Relaxed surfaces of NbMo2ITe5 (Pmmn)

Miller indices refer to the conventional cell with roughly a = 3.6 Å, b = 14.8 Å, c = 18.7 Å. A slab's termination, or an adsorbate's site, needn't be the most stable one. Unless it was free, the lattice is the bulk crystal's, which may come from another functional.

A (010) slab (4 I, 8 Mo, 4 Nb and 20 Te atoms), relaxed in r2SCAN:
36
Lattice="3.6093 0 0 0 18.7321 0 0 0 25.8918" pbc="T T F"
I 1.805 2.608 7.39
Te 0 18.105 7.435
Te 0 5.829 7.45
Te 1.805 8.885 7.489
Te 0 11.959 7.482
Te 1.805 15.033 7.486
Nb 1.805 0.463 9.255
Nb 0 3.738 9.253
Mo 1.805 6.806 9.259
Mo 0 9.901 9.266
Mo 1.805 12.97 9.266
Mo 0 16.058 9.258
Te 1.805 8.877 11.041
Te 1.805 15.039 11.034
I 1.805 2.611 11.115
Te 0 5.822 11.066
Te 0 11.958 11.051
Te 0 18.112 11.078
Te 1.805 0.62 14.814
Te 1.805 6.774 14.84
Te 1.805 12.911 14.825
I 0 16.121 14.777
Te 0 3.693 14.858
Te 0 9.855 14.85
Mo 1.805 2.674 16.634
Mo 0 5.762 16.626
Mo 1.805 8.831 16.626
Mo 0 11.926 16.633
Nb 1.805 14.994 16.639
Nb 0 18.27 16.636
Te 0 3.699 18.406
Te 1.805 6.773 18.41
Te 0 9.847 18.403
Te 1.805 12.903 18.442
Te 1.805 0.627 18.457
I 0 16.124 18.502
